Relaxed structures from a DFT study of an ordered monolayer of the thiol C4H10S (R-SH → RS* + H*, R = butyl, H* on a surface anion) on bare wurtzite ZnO(10-10)

They can include metastable forms, forms that only their symmetry keeps from distorting, and reference structures, such as a clean host or a free molecule. Many lattices were held, and may come from another functional. Learned potentials proposed many of the starting structures, and made any amorphous part.

A slab (12 C, 30 H, 32 O, 3 S and 32 Zn atoms), relaxed in rev-vdW-DF2 with the first 32 atoms held:
109
Lattice="-9.677 5.1962 0 -3.2257 -5.1962 0 0 0 36" pbc="T T F"
O -4.84 -3.225 1
O -11.292 1.971 1
O -8.066 1.971 1
O -4.84 1.972 1
Zn -11.295 0.163 1.344
Zn -8.07 0.163 1.344
Zn -4.844 0.163 1.344
Zn -1.618 0.163 1.344
Zn -6.453 -2.618 1.815
Zn -3.227 -2.618 1.815
Zn -9.678 2.578 1.815
Zn -6.453 2.578 1.815
O -9.682 -0.655 1.964
O -6.457 -0.655 1.964
O -3.231 -0.655 1.964
O -9.682 4.541 1.964
O -6.449 -3.256 3.765
O -3.223 -3.256 3.765
O -9.674 1.941 3.765
O -6.449 1.941 3.765
Zn -9.678 -0.017 3.878
Zn -6.452 -0.017 3.878
Zn -3.227 -0.017 3.878
Zn -9.678 5.179 3.878
Zn -4.836 -2.64 4.675
Zn -11.287 2.556 4.675
Zn -8.061 2.556 4.675
Zn -4.836 2.556 4.675
O -11.29 -0.666 4.758
O -8.065 -0.666 4.758
O -4.839 -0.666 4.758
O -1.613 -0.666 4.758
O -4.846 -3.269 6.601
Zn -1.615 -0.053 6.648
Zn -11.292 -0.022 6.646
Zn -4.848 -0.033 6.644
O -8.084 1.949 6.579
O -4.824 1.939 6.565
O -11.292 1.965 6.627
Zn -8.049 -0.034 6.654
Zn -6.446 2.574 7.515
Zn -6.467 -2.675 7.606
Zn -3.251 -2.668 7.603
O -6.435 -0.697 7.584
O -3.233 -0.676 7.614
O -9.685 -0.627 7.607
Zn -9.661 2.519 7.634
O -9.677 4.525 7.62
O -6.426 1.872 9.315
Zn -3.247 -0.016 9.444
O -6.503 -3.263 9.504
O -3.279 -3.245 9.522
Zn -9.555 -0.054 9.514
Zn -6.533 -0.082 9.472
Zn -9.662 5.173 9.461
O -9.616 1.961 9.564
O -11.28 -0.717 10.432
O -1.609 -0.741 10.412
O -8.035 -0.723 10.455
O -4.818 -0.73 10.49
Zn -7.93 2.406 10.541
Zn -4.925 2.544 10.545
Zn -4.882 -2.768 10.647
Zn -11.296 2.424 10.569
H -1.708 -0.289 11.309
H -11.22 -0.245 11.315
H -4.837 -0.317 11.383
S -6.471 1.957 12.321
S -2.542 1.354 12.441
S -11.465 1.546 12.633
H -8.882 -0.994 12.782
H -9.629 3.142 12.869
C -9.544 -1.692 13.322
H -10.542 -1.229 13.383
C -10.075 2.373 13.524
H -4.345 -1.376 13.694
H -9.292 1.625 13.728
H -3.997 -3.775 14.085
C -5.028 -3.392 14.055
H -6.057 -1.486 14.149
C -5.055 -1.901 14.364
H -8.045 -2.512 14.645
H -1.72 -1.478 14.563
C -9.02 -1.996 14.718
H -2.4 1.252 14.801
C -10.572 3.025 14.811
H -9.054 4.559 14.88
H -8.114 -0.068 15.095
H -6.48 2.495 15.223
H -9.826 -0.161 15.536
H -4.175 0.468 15.535
H -11.004 2.246 15.47
C -8.874 -0.725 15.56
C -9.469 3.784 15.552
C -4.681 -1.63 15.826
H -8.638 3.091 15.781
H -3.653 -1.99 16.013
H -5.834 0.201 16.094
C -4.796 -0.154 16.199
H -5.338 -2.231 16.483
H -1.104 -0.047 16.636
C -9.966 4.435 16.842
C -8.495 -1.026 17.01
H -7.556 -1.6 17.065
H -4.477 0.033 17.237
H -12.386 -0.211 17.354
H -9.278 -1.627 17.503
H -10.356 3.679 17.544
H -8.361 -0.103 17.596

A slab (12 C, 30 H, 32 O, 3 S and 32 Zn atoms), relaxed in rev-vdW-DF2 with the first 32 atoms held:
109
Lattice="12.9026 0 0 0 5.1962 0 0 0 36" pbc="T T F"
O 1.611 1.972 1
O 4.837 1.972 1
O 8.062 1.972 1
O 11.288 1.972 1
Zn 1.607 0.163 1.344
Zn 4.833 0.163 1.344
Zn 8.059 0.163 1.344
Zn 11.284 0.163 1.344
Zn 3.224 2.578 1.815
Zn 6.45 2.578 1.815
Zn 9.675 2.578 1.815
Zn 12.901 2.578 1.815
O 3.22 4.541 1.964
O 6.446 4.541 1.964
O 9.671 4.541 1.964
O 12.897 4.541 1.964
O 0.003 1.941 3.765
O 3.228 1.941 3.765
O 6.454 1.941 3.765
O 9.68 1.941 3.765
Zn -0.001 5.179 3.878
Zn 3.225 5.179 3.878
Zn 6.45 5.179 3.878
Zn 9.676 5.179 3.878
Zn 1.616 2.556 4.675
Zn 4.841 2.556 4.675
Zn 8.067 2.556 4.675
Zn 11.293 2.556 4.675
O 1.612 4.53 4.758
O 4.838 4.53 4.758
O 8.064 4.53 4.758
O 11.289 4.53 4.758
O 1.567 1.93 6.578
O 4.876 1.937 6.56
O 8.079 1.957 6.613
O 11.3 1.954 6.629
Zn 4.837 5.162 6.641
Zn 8.075 5.172 6.637
Zn 1.592 5.144 6.658
Zn 11.313 5.163 6.654
Zn 3.222 2.525 7.484
Zn 6.448 2.539 7.587
Zn 9.689 2.546 7.62
O 3.236 4.507 7.558
O 6.462 4.533 7.603
O 9.678 4.542 7.611
O 12.892 4.523 7.643
Zn 0.011 2.524 7.673
O 3.273 1.867 9.3
Zn 3.118 5.114 9.447
Zn 6.451 5.184 9.433
Zn 9.715 5.191 9.45
O 6.415 1.955 9.488
O 9.664 1.964 9.54
O 0.068 1.919 9.587
Zn 0.114 5.117 9.551
O 11.288 4.426 10.42
O 4.865 4.47 10.439
O 8.084 4.494 10.43
Zn 4.78 2.401 10.533
Zn 1.776 2.541 10.52
O 1.649 4.464 10.476
Zn 11.348 2.413 10.645
Zn 8.062 2.473 10.613
H 4.831 4.861 11.342
H 11.205 4.924 11.303
H 7.98 4.971 11.311
H 0.529 0.74 12.291
S 3.298 1.852 12.262
S 7.101 1.474 12.406
S 11.077 1.333 12.626
H 2.951 4.082 13.143
C 12.79 0.895 13.171
H 4.62 3.508 13.43
H 12.381 3.985 13.414
C 3.554 3.222 13.474
H 0.292 1.747 13.741
H 8.86 2.164 13.939
C 12.791 4.819 14.015
C 7.835 1.787 14.063
H 0.944 4.565 14.232
H 8.5 4.963 14.397
H 7.227 2.569 14.547
H 6.809 0.055 14.849
H 4.251 0.897 14.751
C 7.824 0.499 14.879
H 2.163 2.366 14.892
C 3.192 2.773 14.889
H 10.985 0.061 15.112
C 12.015 4.922 15.329
C 4.157 1.737 15.465
H 5.164 2.189 15.539
H 11.462 2.823 15.488
H 3.175 3.666 15.545
H 12.471 0.512 15.96
C 11.972 3.597 16.087
C 8.239 0.709 16.337
H 0.086 3.231 16.311
H 9.25 1.153 16.372
H 8.895 3.855 16.69
H 2.734 0.727 16.772
C 3.722 1.213 16.832
H 7.562 1.446 16.807
H 11.435 3.694 17.044
H 7.202 4.163 17.14
C 8.215 4.601 17.133
H 4.437 0.474 17.229
H 3.644 2.03 17.568
H 8.52 4.756 18.179

A slab (12 C, 30 H, 32 O, 3 S and 32 Zn atoms), relaxed in rev-vdW-DF2 with the first 32 atoms held:
109
Lattice="-6.4513 5.1962 0 -6.4513 -5.1962 0 0 0 36" pbc="T T F"
O -8.066 -3.225 1
O -4.84 -3.225 1
O -8.066 1.972 1
O -4.84 1.971 1
Zn -11.295 0.163 1.344
Zn -8.07 0.163 1.344
Zn -4.844 0.163 1.344
Zn -1.618 0.163 1.344
Zn -6.453 -2.618 1.815
Zn -9.678 2.578 1.815
Zn -6.453 2.578 1.815
Zn -3.227 2.578 1.815
O -9.682 -0.655 1.964
O -6.457 -0.655 1.964
O -3.231 -0.655 1.964
O -6.457 4.541 1.964
O -6.449 -3.255 3.765
O -9.674 1.941 3.765
O -6.449 1.941 3.765
O -3.223 1.941 3.765
Zn -9.678 -0.017 3.878
Zn -6.452 -0.017 3.878
Zn -3.227 -0.017 3.878
Zn -6.452 5.179 3.878
Zn -8.061 -2.64 4.675
Zn -4.836 -2.64 4.675
Zn -8.061 2.556 4.675
Zn -4.836 2.556 4.675
O -11.29 -0.666 4.758
O -8.065 -0.666 4.758
O -4.839 -0.666 4.758
O -1.613 -0.666 4.758
O -8.071 -3.256 6.591
O -4.819 -3.259 6.565
Zn -11.282 -0.041 6.644
Zn -8.066 -0.029 6.642
Zn -4.835 -0.02 6.643
O -8.083 1.951 6.606
O -4.837 1.959 6.621
Zn -1.607 -0.046 6.655
Zn -6.431 -2.666 7.542
O -9.669 -0.694 7.6
O -6.45 -0.662 7.604
O -3.237 -0.632 7.622
Zn -6.471 2.531 7.608
Zn -3.211 2.505 7.631
Zn -9.701 2.571 7.6
O -6.432 4.514 7.587
O -6.391 -3.28 9.386
Zn -9.669 0.017 9.408
Zn -3.124 -0.079 9.532
Zn -0.072 -0.053 9.464
Zn -6.425 -0.048 9.459
O -6.5 1.916 9.509
O -9.773 1.959 9.471
O -3.18 1.94 9.564
O -11.258 -0.715 10.431
O -8.071 -0.748 10.401
O -4.825 -0.728 10.494
O -1.569 -0.698 10.45
Zn -4.861 2.427 10.543
Zn -7.963 -2.814 10.551
Zn -8.11 2.591 10.599
Zn -4.876 -2.793 10.704
H -11.247 -0.36 11.348
H -8.172 -0.273 11.276
H -4.787 -0.211 11.352
S -9.195 1.424 12.271
S -6.6 -3.253 12.396
S -5.153 1.628 12.631
H -9.727 -2.035 12.966
H -5.966 -0.963 12.992
C -6.574 -1.748 13.465
H -7.606 -1.368 13.527
H -7.941 3.897 13.514
C -3.813 2.439 13.605
H -3.086 1.669 13.909
H -3.194 -1.337 13.991
C -8.688 1.916 13.958
H -7.689 1.482 14.132
C -8.655 3.416 14.209
H -5.112 3.932 14.455
H -9.402 1.429 14.644
H -5.054 -2.548 14.781
C -4.402 3.161 14.813
C -6.041 -2.054 14.861
H -9.151 -0.735 15.08
H -5.184 -0.108 15.253
H -1.211 0.558 15.285
H -6.71 -2.776 15.361
H -5 2.445 15.409
C -9.792 -1.385 15.702
C -5.918 -0.79 15.718
H -6.882 -0.248 15.708
C -8.253 3.702 15.661
H -7.239 3.299 15.834
H -2.856 0.393 15.947
C -1.829 -0.007 16.001
H -9.128 -2.164 16.118
H -8.923 3.146 16.343
H -11.058 0.233 16.436
C -10.407 -0.564 16.835
H -1.446 0.189 17.015
H -4.559 -1.636 17.204
C -5.521 -1.099 17.161
H -11.026 -1.197 17.493
H -9.635 -0.087 17.459
H -6.277 -1.737 17.649
H -5.419 -0.181 17.759

A slab (8 C, 20 H, 24 O, 2 S and 24 Zn atoms), relaxed in rev-vdW-DF2 with the first 24 atoms held:
78
Lattice="9.677 0 0 0 5.1962 0 0 0 36" pbc="T T F"
O 1.611 1.972 1
O 4.837 1.972 1
O 8.062 1.972 1
Zn 1.607 0.163 1.344
Zn 4.833 0.163 1.344
Zn 8.059 0.163 1.344
Zn 3.224 2.578 1.815
Zn 6.45 2.578 1.815
Zn 9.676 2.578 1.815
O 3.22 4.541 1.964
O 6.446 4.541 1.964
O 9.671 4.541 1.964
O 0.003 1.941 3.765
O 3.228 1.941 3.765
O 6.454 1.941 3.765
Zn -0.001 5.179 3.878
Zn 3.225 5.179 3.878
Zn 6.45 5.179 3.878
Zn 1.616 2.556 4.675
Zn 4.841 2.556 4.675
Zn 8.067 2.556 4.675
O 1.612 4.53 4.758
O 4.838 4.53 4.758
O 8.064 4.53 4.758
O 1.663 1.943 6.571
O 8.012 1.934 6.581
O 4.852 1.953 6.635
Zn 1.623 5.166 6.641
Zn 8.035 5.148 6.655
Zn 4.863 5.162 6.654
Zn 9.674 2.534 7.46
O 0.009 4.515 7.546
Zn 3.233 2.542 7.615
O 3.233 4.537 7.619
Zn 6.459 2.531 7.679
O 6.441 4.53 7.657
O 0.033 1.873 9.281
Zn 9.554 5.118 9.427
Zn 3.261 5.19 9.448
O 3.193 1.965 9.549
O 6.496 1.927 9.602
Zn 6.562 5.124 9.568
O 1.625 4.506 10.422
O 4.834 4.451 10.444
Zn 1.52 2.441 10.487
Zn 8.215 2.525 10.503
O 8.103 4.456 10.48
Zn 4.86 2.435 10.648
H 1.574 4.859 11.337
H 4.77 4.947 11.33
S 0.102 1.921 12.277
H 6.93 0.978 12.647
S 4.517 1.388 12.632
H 9.367 4.257 12.733
H 2.196 3.868 13.235
C 0.069 3.424 13.347
C 6.205 1.374 13.379
H 6.487 2.417 13.605
C 1.403 3.76 14.003
H 8.989 3.206 14.119
H 6.014 4.671 14.384
H 1.297 4.758 14.472
H 8.397 0.358 14.632
C 6.24 0.526 14.647
H 2.01 1.767 14.577
H 3.978 3.262 14.979
C 1.868 2.753 15.053
H 5.438 0.852 15.335
C 7.597 0.606 15.352
H 7.782 1.651 15.663
C 3.17 3.186 15.725
H 1.068 2.632 15.81
H 3.061 4.173 16.205
H 7.515 3.833 16.286
H 3.487 2.467 16.497
C 7.685 4.885 16.571
H 8.671 4.948 17.056
H 6.921 5.148 17.321

A slab (8 C, 20 H, 24 O, 2 S and 24 Zn atoms), relaxed in rev-vdW-DF2 with the first 24 atoms held:
78
Lattice="-6.4513 5.1962 0 -3.2257 -5.1962 0 0 0 36" pbc="T T F"
O -4.84 -3.225 1
O -8.066 1.972 1
O -4.84 1.972 1
Zn -8.07 0.163 1.344
Zn -4.844 0.163 1.344
Zn -1.618 0.163 1.344
Zn -3.227 -2.618 1.815
Zn -6.453 2.578 1.815
Zn -3.227 2.578 1.815
O -6.457 -0.655 1.964
O -3.231 -0.655 1.964
O -6.457 4.541 1.964
O -3.223 -3.256 3.765
O -6.449 1.941 3.765
O -3.223 1.941 3.765
Zn -6.452 -0.017 3.878
Zn -3.227 -0.017 3.878
Zn -6.452 5.179 3.878
Zn -4.836 -2.64 4.675
Zn -8.061 2.556 4.675
Zn -4.836 2.556 4.675
O -8.065 -0.666 4.758
O -4.839 -0.666 4.758
O -1.613 -0.666 4.758
O -4.867 -3.243 6.584
Zn -8.066 -0.044 6.648
Zn -4.848 -0.028 6.647
O -8.043 1.935 6.573
O -4.831 1.953 6.628
Zn -1.605 -0.029 6.65
Zn -3.222 -2.616 7.494
O -6.456 -0.674 7.632
O -3.235 -0.622 7.613
Zn -6.463 2.522 7.615
Zn -3.218 2.519 7.646
O -6.442 4.499 7.576
O -3.216 -3.314 9.299
Zn -0.096 -0.073 9.45
Zn -6.446 -0.015 9.465
Zn -3.131 -0.043 9.519
O -6.483 1.944 9.539
O -3.181 1.973 9.596
O -4.839 -0.731 10.431
O -1.595 -0.704 10.449
Zn -4.7 -2.781 10.542
Zn -1.715 -2.632 10.488
O -8.062 -0.701 10.472
Zn -4.843 2.445 10.618
H -4.842 -0.258 11.322
H -8.143 -0.31 11.37
S -3.198 -3.261 12.3
S -5.282 1.44 12.594
H -2.523 -0.963 12.711
C -2.973 -1.749 13.34
H -6.933 -1.156 13.372
H -2.969 1.679 13.361
H -3.973 -1.411 13.657
C -3.961 1.922 13.779
C -7.273 -1.809 14.2
H -7.595 2.674 14.175
H -5.106 3.65 14.385
C -2.087 -2.072 14.537
H -1.245 -0.092 14.749
H -4.112 1.272 14.657
H -6.321 0.639 15.105
H -2.58 -2.839 15.164
H -5.385 -1.742 15.268
C -1.769 -0.834 15.38
C -6.449 -1.508 15.457
H -2.712 -0.354 15.704
C -6.594 -0.057 15.915
H -7.638 0.163 16.195
H -6.769 -2.19 16.267
H -6.426 3.545 16.317
C -0.923 -1.171 16.608
H -5.96 0.159 16.789
H -0.678 -0.269 17.191
H -1.453 -1.87 17.275

A slab (8 C, 20 H, 24 O, 2 S and 24 Zn atoms), relaxed in rev-vdW-DF2 with the first 24 atoms held:
78
Lattice="9.677 0 0 0 5.1962 0 0 0 36" pbc="T T F"
O 1.611 1.972 1
O 4.837 1.972 1
O 8.062 1.972 1
Zn 1.607 0.163 1.344
Zn 4.833 0.163 1.344
Zn 8.059 0.163 1.344
Zn 3.224 2.578 1.815
Zn 6.45 2.578 1.815
Zn 9.676 2.578 1.815
O 3.22 4.541 1.964
O 6.446 4.541 1.964
O 9.671 4.541 1.964
O 0.003 1.941 3.765
O 3.228 1.941 3.765
O 6.454 1.941 3.765
Zn -0.001 5.179 3.878
Zn 3.225 5.179 3.878
Zn 6.45 5.179 3.878
Zn 1.616 2.556 4.675
Zn 4.841 2.556 4.675
Zn 8.067 2.556 4.675
O 1.612 4.53 4.758
O 4.838 4.53 4.758
O 8.064 4.53 4.758
O 1.609 1.937 6.558
O 4.868 1.944 6.612
O 8.043 1.96 6.618
Zn 1.622 5.162 6.636
Zn 8.045 5.173 6.644
Zn 4.849 5.151 6.66
Zn 0.019 2.539 7.551
Zn 3.215 2.524 7.565
O 3.215 4.514 7.579
O 6.469 4.544 7.647
O 9.673 4.532 7.587
Zn 6.446 2.547 7.661
O 3.148 1.889 9.407
O 0.074 1.952 9.43
Zn 0.028 5.192 9.405
Zn 3.306 5.132 9.462
Zn 6.339 5.163 9.537
O 6.458 1.96 9.617
O 4.816 4.475 10.427
Zn 4.731 2.536 10.54
Zn 8.13 2.458 10.528
O 1.574 4.46 10.474
O 8.084 4.509 10.452
Zn 1.648 2.383 10.713
H 1.58 4.853 11.373
H 8.134 4.91 11.353
H 3.654 5.095 12.259
S 9.278 1.648 12.357
S 3.379 2.306 12.457
C 3.355 0.572 13.079
H 5.983 4.898 13.101
H 9.329 3.872 13.329
H 2.313 0.358 13.381
H 5.988 1.441 13.424
C 9.16 2.861 13.739
C 5.779 0.457 13.885
H 8.131 2.825 14.131
C 4.3 0.374 14.263
H 1.503 2.455 14.363
H 4.094 4.567 14.685
H 7.763 0.295 14.788
C 0.505 2.554 14.828
C 6.703 0.244 15.083
H 4.07 1.112 15.055
H 0.268 1.581 15.296
H 0.785 4.612 15.41
H 6.529 4.454 15.548
H 6.528 1.009 15.859
C 0.574 3.643 15.9
H 9.267 3.753 16.392
H 2.644 3.272 16.467
C 1.653 3.353 16.943
H 1.455 2.402 17.464
H 1.708 4.147 17.702

A slab (4 C, 10 H, 16 O, 1 S and 16 Zn atoms), relaxed in rev-vdW-DF2 with the first 16 atoms held:
47
Lattice="6.4513 0 0 0 5.1962 0 0 0 36" pbc="T T F"
O 1.611 1.972 1
O 4.837 1.972 1
Zn 1.607 0.163 1.344
Zn 4.833 0.163 1.344
Zn 3.224 2.578 1.815
Zn 6.45 2.578 1.815
O 3.22 4.541 1.964
O 6.446 4.541 1.964
O 0.003 1.941 3.765
O 3.228 1.941 3.765
Zn 3.225 5.179 3.878
Zn 6.45 5.179 3.878
Zn 1.616 2.556 4.675
Zn 4.841 2.556 4.675
O 1.612 4.53 4.758
O 4.838 4.53 4.758
O 4.792 1.945 6.597
O 1.675 1.954 6.59
Zn 1.64 5.174 6.649
Zn 4.812 5.157 6.653
Zn 0.008 2.55 7.468
O 0.009 4.528 7.535
Zn 3.233 2.553 7.678
O 3.215 4.546 7.661
O 0.045 1.9 9.304
Zn 6.34 5.137 9.41
O 3.24 1.961 9.643
Zn 3.325 5.163 9.557
O 1.594 4.517 10.428
O 4.867 4.476 10.436
Zn 1.547 2.483 10.495
Zn 4.985 2.56 10.497
H 1.46 4.893 11.328
S 0.083 1.731 12.181
H 3.633 0.194 12.669
H 3.875 2.91 12.863
H 5.886 4.498 13.02
H 2.216 4.71 13.531
C 3.306 4.869 13.586
C 4.083 3.56 13.736
C 0.019 2.576 13.814
C 5.588 3.821 13.838
H 1.055 2.815 14.098
H 3.495 0.347 14.439
H 6.099 1.814 14.523
H 3.738 2.997 14.624
H 5.788 4.363 14.784

A slab (4 C, 10 H, 16 O, 1 S and 16 Zn atoms), relaxed in rev-vdW-DF2 with the first 16 atoms held:
47
Lattice="6.4513 0 0 0 5.1962 0 0 0 36" pbc="T T F"
O 1.611 1.972 1
O 4.837 1.972 1
Zn 1.607 0.163 1.344
Zn 4.833 0.163 1.344
Zn 3.224 2.578 1.815
Zn 6.45 2.578 1.815
O 3.22 4.541 1.964
O 6.446 4.541 1.964
O 0.003 1.941 3.765
O 3.228 1.941 3.765
Zn 3.225 5.179 3.878
Zn 6.45 5.179 3.878
Zn 1.616 2.556 4.675
Zn 4.841 2.556 4.675
O 1.612 4.53 4.758
O 4.838 4.53 4.758
O 1.628 1.939 6.581
O 4.831 1.949 6.607
Zn 1.623 5.155 6.651
Zn 4.831 5.157 6.656
Zn 0.024 2.55 7.545
Zn 3.209 2.549 7.586
O 0.007 4.536 7.592
O 3.22 4.538 7.632
O 0.062 1.934 9.437
O 3.2 1.934 9.506
Zn 3.278 5.146 9.539
Zn 6.408 5.155 9.485
Zn 4.873 2.668 10.163
O 1.607 4.453 10.441
O 4.856 4.532 10.454
Zn 1.628 2.435 10.651
H 1.531 4.935 11.329
H 5.419 1.148 11.915
H 5.755 2.839 12.516
S 1.28 1.441 12.65
C 5.903 1.761 12.705
H 4.633 4.621 13.438
C 5.258 1.395 14.039
H 4.238 1.828 14.04
H 6.165 4.646 14.335
C 5.153 5.089 14.297
H 5.812 1.886 14.86
H 3.361 5.175 15.531
C 4.392 4.789 15.588
H 4.334 3.709 15.787
H 4.881 0.069 16.454

A slab (4 C, 10 H, 16 O, 1 S and 16 Zn atoms), relaxed in rev-vdW-DF2 with the first 16 atoms held:
47
Lattice="-3.2257 5.1962 0 -3.2257 -5.1962 0 0 0 36" pbc="T T F"
O -4.84 1.972 1
O -1.615 1.972 1
Zn -4.844 0.163 1.344
Zn -1.618 0.163 1.344
Zn -3.227 -2.618 1.815
Zn -3.227 2.578 1.815
O -3.231 -0.655 1.964
O -3.231 4.541 1.964
O -3.223 -3.255 3.765
O -3.223 1.941 3.765
Zn -3.227 -0.017 3.878
Zn -3.227 5.179 3.878
Zn -4.836 2.556 4.675
Zn -1.61 2.556 4.675
O -4.839 -0.666 4.758
O -1.613 -0.666 4.758
Zn -1.626 -0.024 6.647
O -4.862 1.94 6.597
O -1.586 1.956 6.598
Zn -4.826 -0.043 6.65
Zn -3.227 2.584 7.507
O -3.214 -0.707 7.587
O -3.236 4.578 7.612
Zn -3.222 -2.689 7.66
O -3.217 1.904 9.333
Zn -3.315 -0.061 9.45
Zn -6.362 -0.038 9.505
O -3.219 -3.239 9.652
O -4.828 -0.694 10.442
O -1.618 -0.691 10.419
Zn -4.738 2.412 10.539
Zn -1.72 2.574 10.508
H -1.615 -0.373 11.345
H -3.557 -0.105 12.308
S -3.286 2.323 12.395
H -5.772 0.778 12.851
C -3.642 0.652 13.101
C -5.056 0.589 13.676
H -2.886 0.471 13.883
H -5.244 -0.453 13.998
H -4.224 -3.33 14.461
H -1.826 -2.623 14.533
C -5.328 1.547 14.834
C -3.565 -3.677 15.275
H -0.654 0.5 15.553
H -4.669 1.285 15.682
H -3.74 -3.024 16.144
